Relaxed structures from a DFT study of the reaction O-H* + O-Hf(NEtMe)3* → (O)2Hf(NEtMe)2* + HNEtMe (later ligand exchange; following O-H* + Hf(NEtMe)4 → O-Hf(NEtMe)3* + HNEtMe; the grafted Hf is bonded to two O of the surface) on amorphous InGaZnO4 with 6.9 OH per nm²

They can include metastable forms and reference structures, such as a clean host or a free molecule. Learned potentials proposed many of the starting structures, and made any amorphous part.

A slab (C6Ga12H28HfIn12N2O55Zn12), relaxed in r2SCAN+rVV10 with the first 49 atoms held:
128
Lattice="10.829 0 0 0.3179 10.7511 0 0 0 30" pbc="T T F"
H 6.159 1.301 6.038
H 9.985 6.903 6
O 6.706 1.677 6.732
H 1.832 8.44 6.737
O 10.09 6.826 6.95
O 8.868 9.608 7.05
H 6.772 5.285 7.134
O 2.513 8.651 7.381
H 3.297 10.146 7.561
Zn 3.717 7.121 7.902
Zn 6.086 3.032 8.03
O 6.423 4.947 7.963
O 2.601 5.678 8.016
In 7.698 0.346 8.124
Zn 0.766 6.134 8.088
Ga 9.493 8.29 8.071
O 3.888 10.652 8.162
O 5.386 7.717 8.442
O 4.489 2.702 9.114
O 0.259 7.92 9.051
O 1.716 3.176 9.243
Zn 1.709 9.127 9.236
Ga 4.83 9.322 9.173
O 7.258 2.042 9.269
In 2.622 1.39 9.402
H 9.552 5.044 9.396
O 10.501 5.272 9.447
O 8.415 7.617 9.45
O 6.345 10.305 9.376
In 3.377 4.463 9.578
In 6.727 6.307 9.645
O 9.246 10.39 9.787
O 0.994 0.127 9.881
O 3.435 8.628 10.243
In 5.629 1.426 10.6
O 8.09 4.944 10.619
O 4.987 5.459 10.582
Ga 10.218 0.599 10.681
O 9.913 2.411 10.734
Zn 8.079 2.971 10.749
In 10.23 7.105 10.838
In 7.68 9.351 10.783
In 0.573 3.853 10.89
O 3.678 0.929 11.12
O 2.184 5.177 11.183
Zn 4.381 7.154 11.381
O 6.286 7.765 11.385
O 6.467 2.804 11.964
Zn 2.419 8.978 11.968
O 0.587 8.453 11.909
O 6.63 0.099 11.978
O 1.542 2.319 12.069
O 10.359 5.491 12.205
Zn 5.675 4.577 12.304
O 8.784 8.309 12.442
O 9.989 0.296 12.516
Ga 8.665 4.88 12.538
Ga 2.931 1.195 12.873
O 3.334 7.316 12.925
Ga 7.126 7.547 13.044
Ga 10.305 9.303 13.103
O 7.167 5.728 13.235
O 8.832 3.179 13.32
In 2.362 5.439 13.255
O 3.072 10.096 13.319
In 10.756 2.148 13.377
In 6.695 1.389 13.554
O 4.273 4.579 13.681
O 4.527 1.617 13.839
Zn 4.132 8.632 14.148
O 6.041 8.491 14.185
O 1.688 1.354 14.433
O 1.079 4.095 14.401
Ga 4.726 3.189 14.771
O 1.292 6.684 14.813
O 10.878 9.552 14.851
O 7.602 0.137 14.99
O 6.596 2.982 15.042
O 9.176 5.077 15.149
Zn 1.96 10.315 15.163
Ga 8.469 3.268 15.311
H 1.87 7.297 15.316
O 9.976 2.056 15.385
O 8.395 8.09 15.448
Ga 7.036 9.369 15.461
Ga 0.253 5.327 15.555
Zn 9.391 0.291 15.738
H 5.629 6.035 15.829
O 2.966 8.697 15.757
In 1.379 2.579 16.069
Ga 8.395 6.434 16.115
O 3.569 3.146 16.274
Zn 10.32 8.377 16.291
H 3.479 8.852 16.56
H 4.325 5.623 16.933
C 5.318 6.075 16.884
O 5.981 9.512 16.936
O 1.523 0.687 17.013
H 3.955 2.614 16.979
O 10.18 6.567 16.971
O 0.534 4.208 17.095
O 8.516 3.337 17.225
H 5.236 7.125 17.173
H 5.982 10.418 17.26
H 6.438 4.297 17.39
O 10.039 9.998 17.384
H 0.797 0.414 17.589
C 6.304 5.314 17.76
N 7.642 5.948 17.809
Hf 9.586 4.65 18.03
H 9.343 9.989 18.046
H 6.893 7.876 18.418
C 7.632 7.123 18.709
H 8.618 7.597 18.707
H 5.93 5.246 18.789
H 1.151 5.583 19.386
H 7.422 6.786 19.729
H 10.734 6.76 19.842
H 8.26 2.694 19.941
N 9.691 4.225 20.012
C 0.569 5.978 20.225
C 8.929 3.173 20.658
C 10.614 4.876 20.92
H 1.268 6.456 20.912
H 9.588 2.399 21.079
H 0.486 4.138 21.342
H 8.321 3.567 21.485
H 10.064 5.298 21.777
